Relaxed surfaces of TiVC2 (I41/amd)

Miller indices refer to the conventional cell with roughly a = 4.2 Å, c = 8.4 Å. A slab's termination, or an adsorbate's site, needn't be the most stable one. Unless it was free, the lattice is the bulk crystal's, which may come from another functional.

A (001) slab (12 C, 6 Ti and 6 V atoms), relaxed in PBEsol:
24
Lattice="4.1995 0 0 0 4.1995 0 0 0 25.2381" pbc="T T F"
C 2.1 0 7.343
C 0 2.1 7.328
Ti 0 0 7.43
V 2.1 2.1 7.509
C 2.1 2.1 9.431
C 0 0 9.472
V 2.1 0 9.497
Ti 0 2.1 9.511
V 0 0 11.569
C 2.1 0 11.554
C 0 2.1 11.586
Ti 2.1 2.1 11.571
C 0 0 13.652
Ti 2.1 0 13.667
V 0 2.1 13.669
C 2.1 2.1 13.684
Ti 0 0 15.727
V 2.1 2.1 15.741
C 2.1 0 15.807
C 0 2.1 15.766
V 2.1 0 17.729
Ti 0 2.1 17.808
C 0 0 17.91
C 2.1 2.1 17.895

A (100) slab (20 C, 10 Ti and 10 V atoms), relaxed in PBEsol:
40
Lattice="4.1995 0 0 0 8.4066 0 0 0 23.099" pbc="T T F"
C 0 2.132 7.315
C 2.1 4.243 7.337
C 0 6.266 7.337
C 2.1 8.376 7.315
Ti 2.1 2.116 7.405
Ti 0 8.392 7.405
V 0 4.223 7.531
V 2.1 6.285 7.531
C 0 0.021 9.43
C 2.1 2.081 9.43
C 0 4.188 9.439
C 2.1 6.321 9.439
V 2.1 0.034 9.507
V 0 2.067 9.507
Ti 2.1 4.171 9.498
Ti 0 6.337 9.498
C 0 2.11 11.549
Ti 2.1 2.103 11.549
V 0 4.221 11.549
C 2.1 4.219 11.549
C 0 6.289 11.549
V 2.1 6.287 11.549
Ti 0 8.405 11.549
C 2.1 8.398 11.549
V 2.1 0.034 13.592
V 0 2.067 13.592
Ti 2.1 4.171 13.601
Ti 0 6.337 13.601
C 0 0.021 13.669
C 2.1 2.081 13.669
C 0 4.188 13.66
C 2.1 6.321 13.66
V 0 4.223 15.568
V 2.1 6.285 15.568
Ti 2.1 2.116 15.694
Ti 0 8.392 15.694
C 0 2.132 15.784
C 2.1 4.243 15.762
C 0 6.266 15.762
C 2.1 8.376 15.784
